Relaxed structures: R-3c Ni3C(10-14) on F-43m AlSb(100)

4 cells of Ni3C(10-14) on 6 of AlSb(100), with [1-210] along [01-1]; the film is strained by −3.3% and −4.2% in the plane and +4.5% along its normal. The learned potential PET-MAD placed the film on the substrate, for up to three pairs of terminations. DFT then relaxed up to 6 Å on each side of the interface, with the rest of the substrate held and the rest of the film rigid, and the same atoms of each slab alone.

The interface (48 Al, 40 C, 120 Ni and 48 Sb atoms), relaxed in r2SCAN+rVV10:
256
Lattice="0 8.7189 0 -13.0783 -4.3594 0 0 0 50.4" pbc="T T F"
Sb -10.994 0.003 6.913
Sb -2.275 0.003 6.913
Sb -6.635 4.363 6.913
Al -10.886 -1.546 8.928
Al -10.882 1.557 8.922
Al -2.163 1.557 8.922
Al -6.527 2.814 8.928
Al -6.522 5.917 8.922
Al -2.167 7.173 8.928
Sb -13.065 -2.179 10.323
Sb -8.702 -2.163 10.317
Sb -13.061 2.196 10.317
Sb -8.706 2.181 10.323
Sb -4.342 2.196 10.317
Sb -4.346 6.54 10.323
Al -13.058 -4.353 11.88
Al -8.699 0.006 11.88
Al -4.381 0.01 11.868
Al -8.741 4.369 11.868
Al -4.339 4.366 11.88
Al -0.022 4.369 11.868
Sb -10.899 0 13.408
Sb -6.539 0 13.408
Sb -2.18 0 13.408
Sb -10.899 4.359 13.408
Sb -6.539 4.359 13.408
Sb -2.18 4.359 13.408
Al -10.899 -2.18 14.949
Al -6.539 -2.18 14.949
Al -10.899 2.18 14.949
Al -6.539 2.18 14.949
Al -2.18 2.18 14.949
Al -2.18 6.539 14.949
Sb -8.719 -2.18 16.49
Sb -8.719 2.18 16.49
Sb -4.359 2.18 16.49
Sb 0 2.18 16.49
Sb -4.359 6.539 16.49
Sb 0 6.539 16.49
Al -8.719 0 18.032
Al -4.359 0 18.032
Al 0 0 18.032
Al -8.719 4.359 18.032
Al -4.359 4.359 18.032
Al 0 4.359 18.032
Sb -10.899 0 19.573
Sb -6.539 0 19.573
Sb -2.18 0 19.573
Sb -10.899 4.359 19.573
Sb -6.539 4.359 19.573
Sb -2.18 4.359 19.573
Al -10.899 -2.18 21.114
Al -6.539 -2.18 21.114
Al -10.899 2.18 21.114
Al -6.539 2.18 21.114
Al -2.18 2.18 21.114
Al -2.18 6.539 21.114
Sb -8.719 -2.18 22.655
Sb -8.719 2.18 22.655
Sb -4.359 2.18 22.655
Sb 0 2.18 22.655
Sb -4.359 6.539 22.655
Sb 0 6.539 22.655
Al -8.719 0 24.197
Al -4.359 0 24.197
Al 0 0 24.197
Al -8.719 4.359 24.197
Al -4.359 4.359 24.197
Al 0 4.359 24.197
Sb -10.899 0 25.738
Sb -6.539 0 25.738
Sb -2.18 0 25.738
Sb -10.899 4.359 25.738
Sb -6.539 4.359 25.738
Sb -2.18 4.359 25.738
Al -10.818 -2.167 27.239
Al -6.562 -2.179 27.287
Al -11.252 2.205 27.254
Al -6.624 2.161 27.312
Al -1.942 2.19 27.255
Al -2.271 6.514 27.288
Sb -4.222 2.17 28.568
Sb -9.054 2.304 28.72
Sb -8.716 -2.316 28.846
Sb -12.878 -1.886 28.904
Sb -4.412 6.444 28.859
Sb -0.216 6.539 29.036
Sb -11.223 4.482 29.814
Al -3.972 -0.054 30.276
Al -1.242 0.488 30.328
Sb -6.685 1.114 30.256
Al -4.862 4.164 30.297
Sb -1.955 3.935 30.61
Al -8.265 4.124 30.599
Al -11.454 1.35 30.95
Al -8.386 -0.879 31.041
Ni -9.095 1.646 31.202
Ni -9.788 -2.745 31.431
Ni -12.843 3.313 31.441
Ni -3.467 6.09 31.397
Ni -12.745 -1.194 31.497
Ni -5.995 -1.057 31.579
Ni -2.908 1.762 31.627
Ni -6.406 3.225 31.726
Ni -10.502 3.699 32.184
Ni -0.742 5.475 32.328
Ni -10.47 -0.43 32.396
Ni -7.321 5.557 32.394
C -12.214 0.205 32.527
Ni -4.009 3.945 32.549
C -5.678 4.73 32.514
Ni -3.896 -0.433 32.617
C -2.26 0.336 32.592
C -8.895 0.456 32.648
Ni -0.63 1.103 32.602
C -12.098 4.589 32.582
C -8.995 4.749 32.57
C -2.517 5.086 32.642
C -5.555 0.295 32.707
Ni -7.2 1.117 32.768
Ni -11.447 -2.573 33.346
Ni -11.61 1.798 33.39
Ni -4.874 1.83 33.428
Ni -8.31 3.243 33.379
Ni -1.709 3.362 33.367
Ni -5.005 6.194 33.411
Ni -1.641 7.498 33.364
Ni -8.201 -1.114 33.454
Ni -12.533 -0.358 34.249
Ni -6.04 4.001 34.223
Ni -9.33 1.067 34.299
Ni -2.671 1.058 34.256
Ni -12.499 4.01 34.277
Ni -9.27 5.39 34.264
Ni -5.978 -0.334 34.37
Ni -2.767 5.44 34.38
C -11.843 -1.855 35.088
Ni -10.226 -1.051 35.103
Ni -0.409 1.753 35.102
C -11.865 2.514 35.136
C -5.326 2.547 35.123
C -8.602 2.558 35.126
C -2.033 2.577 35.071
Ni -10.243 3.33 35.134
Ni -3.689 3.339 35.139
C -2.029 6.943 35.145
C -8.589 -1.851 35.152
Ni -3.679 -1.01 35.168
Ni -6.972 1.758 35.181
Ni -6.955 6.082 35.155
Ni -0.427 6.082 35.155
C -5.307 6.875 35.15
Ni -11.188 -3.307 36.005
Ni -7.934 -0.352 36.011
Ni -1.342 -0.322 36.007
Ni -11.195 1.037 35.999
Ni -4.63 1.081 36.018
Ni -7.916 4.013 36.012
Ni -1.362 4.009 36.012
Ni -4.661 5.398 36.013
Ni -12.225 -1.129 36.816
Ni -8.976 1.835 36.843
Ni -2.41 1.839 36.811
Ni -12.219 3.223 36.847
Ni -5.696 3.237 36.841
Ni -8.974 -2.526 36.851
Ni -5.694 -1.127 36.858
Ni -2.421 6.207 36.852
Ni -9.92 -0.447 37.716
Ni -3.381 -0.447 37.716
C -11.558 0.357 37.713
C -8.29 0.358 37.713
C -5.019 0.357 37.713
C -1.75 0.358 37.713
Ni -6.656 1.16 37.712
Ni -0.117 1.16 37.712
Ni -9.92 3.913 37.716
Ni -3.381 3.913 37.716
C -11.558 4.716 37.713
C -8.29 4.717 37.713
C -5.019 4.716 37.713
C -1.75 4.717 37.713
Ni -6.656 5.519 37.712
Ni -0.117 5.519 37.712
Ni -10.882 -2.525 38.594
Ni -7.606 -1.12 38.594
Ni -10.882 1.835 38.594
Ni -4.343 1.835 38.594
Ni -7.606 3.24 38.594
Ni -1.067 3.24 38.594
Ni -4.343 6.194 38.594
Ni -1.067 7.599 38.594
Ni -11.921 -0.353 39.418
Ni -5.382 -0.353 39.418
Ni -8.654 1.07 39.419
Ni -2.115 1.07 39.419
Ni -11.921 4.006 39.418
Ni -5.382 4.006 39.418
Ni -8.654 5.429 39.419
Ni -2.115 5.429 39.419
Ni -12.87 -2.621 40.282
C -11.231 -1.829 40.302
C -7.961 -1.815 40.301
Ni -9.6 -1.022 40.282
Ni -12.87 1.738 40.282
Ni -6.331 1.738 40.282
C -11.231 2.53 40.302
C -7.961 2.545 40.301
C -4.692 2.53 40.302
C -1.421 2.545 40.301
Ni -9.6 3.338 40.282
Ni -3.061 3.338 40.282
Ni -6.331 6.098 40.282
C -4.692 6.889 40.302
C -1.421 6.904 40.301
Ni -3.061 7.697 40.282
Ni -10.568 -3.319 41.16
Ni -7.3 -0.323 41.159
Ni -10.568 1.041 41.16
Ni -4.029 1.041 41.16
Ni -7.3 4.036 41.159
Ni -0.761 4.036 41.159
Ni -4.029 5.4 41.16
Ni -0.761 8.396 41.159
Ni -8.312 -2.536 42.018
Ni -11.582 -1.103 42.016
Ni -5.043 -1.103 42.016
Ni -8.312 1.823 42.018
Ni -1.773 1.823 42.018
Ni -11.582 3.257 42.016
Ni -5.043 3.257 42.016
Ni -1.773 6.183 42.018
Ni -12.532 -3.24 42.819
Ni -9.262 -0.399 42.821
Ni -2.723 -0.399 42.821
Ni -12.532 1.119 42.819
Ni -5.993 1.119 42.819
Ni -9.262 3.961 42.821
Ni -2.723 3.961 42.821
Ni -5.993 5.479 42.819
C -10.913 0.326 42.976
C -4.374 0.326 42.976
C -7.642 0.391 42.974
C -1.103 0.391 42.974
C -10.913 4.685 42.976
C -4.374 4.685 42.976
C -7.642 4.751 42.974
C -1.103 4.751 42.974
Ni -10.243 -2.482 43.516
Ni -6.967 -1.156 43.519
Ni -10.243 1.878 43.516
Ni -3.704 1.878 43.516
Ni -6.967 3.203 43.519
Ni -0.428 3.203 43.519
Ni -3.704 6.237 43.516
Ni -0.428 7.563 43.519

The strained slab of R-3c Ni3C(10-14) alone (40 C and 120 Ni atoms), relaxed in r2SCAN+rVV10:
160
Lattice="0 8.7189 0 -13.0783 -4.3594 0 0 0 25.6" pbc="T T F"
Ni -9.573 -2.486 6.996
Ni -12.846 -1.141 6.996
Ni -6.306 -1.142 6.996
Ni -9.57 1.876 6.995
Ni -3.032 1.875 6.995
Ni -12.846 3.218 6.996
Ni -6.307 3.219 6.997
Ni -3.033 6.233 6.996
C -12.168 -3.953 7.516
C -8.898 0.324 7.511
C -2.358 0.324 7.511
C -12.168 0.408 7.515
C -5.629 0.407 7.516
C -8.897 4.681 7.51
C -2.358 4.682 7.51
C -5.629 4.767 7.515
Ni -10.549 -0.387 7.722
Ni -4.01 -0.388 7.723
Ni -7.28 1.119 7.724
Ni -0.741 1.119 7.724
Ni -10.549 3.972 7.725
Ni -4.011 3.972 7.724
Ni -7.28 5.478 7.724
Ni -0.741 5.478 7.724
Ni -11.511 -2.527 8.498
Ni -8.246 -1.1 8.498
Ni -11.511 1.832 8.498
Ni -4.972 1.832 8.497
Ni -8.244 3.26 8.5
Ni -1.706 3.26 8.499
Ni -4.972 6.192 8.498
Ni -1.706 7.619 8.498
Ni -12.506 -0.309 9.364
Ni -5.967 -0.309 9.364
Ni -9.236 1.041 9.365
Ni -2.697 1.041 9.365
Ni -12.506 4.05 9.365
Ni -5.967 4.051 9.364
Ni -9.236 5.4 9.365
Ni -2.697 5.4 9.365
C -11.866 -1.805 10.216
C -8.596 -1.824 10.217
Ni -10.224 -1.018 10.234
Ni -3.685 -1.018 10.234
Ni -6.954 1.75 10.233
Ni -0.415 1.751 10.233
C -8.597 2.535 10.218
C -2.057 2.535 10.218
C -11.866 2.554 10.216
C -5.326 2.555 10.216
Ni -10.224 3.341 10.235
Ni -3.685 3.341 10.235
Ni -6.954 6.11 10.233
Ni -0.415 6.11 10.233
C -5.326 6.914 10.216
C -2.057 6.895 10.217
Ni -11.173 -3.287 11.086
Ni -7.903 -0.341 11.086
Ni -1.363 -0.341 11.086
Ni -11.174 1.072 11.086
Ni -4.634 1.072 11.086
Ni -7.902 4.018 11.086
Ni -1.363 4.018 11.086
Ni -4.634 5.432 11.086
Ni -8.943 -2.513 11.935
Ni -12.211 -1.116 11.936
Ni -5.672 -1.116 11.936
Ni -8.944 1.846 11.936
Ni -2.405 1.846 11.936
Ni -12.211 3.244 11.935
Ni -5.672 3.244 11.935
Ni -2.404 6.206 11.935
Ni -9.893 -0.438 12.798
Ni -3.353 -0.438 12.798
C -11.531 0.365 12.795
C -8.262 0.366 12.796
C -4.991 0.365 12.795
C -1.723 0.366 12.796
Ni -6.628 1.169 12.795
Ni -0.089 1.169 12.795
Ni -9.893 3.921 12.798
Ni -3.353 3.921 12.798
C -11.531 4.725 12.795
C -8.262 4.726 12.796
C -4.991 4.725 12.795
C -1.723 4.726 12.796
Ni -6.628 5.528 12.795
Ni -0.089 5.528 12.795
Ni -10.855 -2.516 13.676
Ni -7.579 -1.111 13.676
Ni -10.855 1.844 13.676
Ni -4.316 1.844 13.676
Ni -7.579 3.249 13.676
Ni -1.039 3.249 13.676
Ni -4.316 6.203 13.676
Ni -1.039 7.608 13.676
Ni -11.893 -0.344 14.5
Ni -5.354 -0.344 14.5
Ni -8.626 1.079 14.501
Ni -2.087 1.079 14.501
Ni -11.893 4.015 14.5
Ni -5.354 4.015 14.5
Ni -8.626 5.438 14.501
Ni -2.087 5.438 14.501
Ni -12.842 -2.612 15.364
C -11.203 -1.821 15.384
C -7.933 -1.806 15.383
Ni -9.573 -1.013 15.364
Ni -12.842 1.747 15.364
Ni -6.303 1.747 15.364
C -11.203 2.539 15.384
C -4.664 2.539 15.384
C -7.933 2.554 15.383
C -1.394 2.554 15.383
Ni -9.573 3.346 15.364
Ni -3.034 3.346 15.364
Ni -6.303 6.106 15.364
C -4.664 6.898 15.384
C -1.394 6.913 15.383
Ni -3.034 7.706 15.364
Ni -10.54 -3.31 16.242
Ni -7.272 -0.315 16.241
Ni -10.54 1.05 16.242
Ni -4.001 1.05 16.242
Ni -7.272 4.045 16.241
Ni -0.733 4.045 16.241
Ni -4.001 5.409 16.242
Ni -0.733 8.404 16.241
Ni -8.284 -2.528 17.1
Ni -11.555 -1.094 17.098
Ni -5.016 -1.094 17.098
Ni -8.284 1.832 17.1
Ni -1.745 1.832 17.1
Ni -11.555 3.265 17.098
Ni -5.016 3.265 17.098
Ni -1.745 6.191 17.1
Ni -12.505 -3.231 17.901
Ni -9.235 -0.39 17.903
Ni -2.696 -0.39 17.903
Ni -12.505 1.128 17.901
Ni -5.965 1.128 17.901
Ni -9.235 3.97 17.903
Ni -2.696 3.97 17.903
Ni -5.965 5.488 17.901
C -10.885 0.335 18.059
C -4.346 0.335 18.059
C -7.614 0.4 18.056
C -1.075 0.4 18.056
C -10.885 4.694 18.059
C -4.346 4.694 18.059
C -7.614 4.76 18.056
C -1.075 4.76 18.056
Ni -10.215 -2.473 18.598
Ni -6.939 -1.147 18.601
Ni -10.215 1.886 18.598
Ni -3.676 1.886 18.598
Ni -6.939 3.212 18.601
Ni -0.4 3.212 18.601
Ni -3.676 6.246 18.598
Ni -0.4 7.572 18.601
